Relaxed crystal structures

Sr3GaN3 (P63/m), relaxed in HSE06:
{"group": "P6_3/m", "cell": {"a": 7.561, "c": 5.407}, "sites": [["Sr", "6h", 0.3572, 0.0703, 0.25], ["Ga", "2c", "1/3", "2/3", 0.25], ["N", "6h", 0.0956, 0.6929, 0.25]]}

Sr3GaN3 (P63/m), relaxed in HSEsol:
{"group": "P6_3/m", "cell": {"a": 7.485, "c": 5.356}, "sites": [["Sr", "6h", 0.3571, 0.0712, 0.25], ["Ga", "2c", "1/3", "2/3", 0.25], ["N", "6h", 0.0945, 0.6922, 0.25]]}
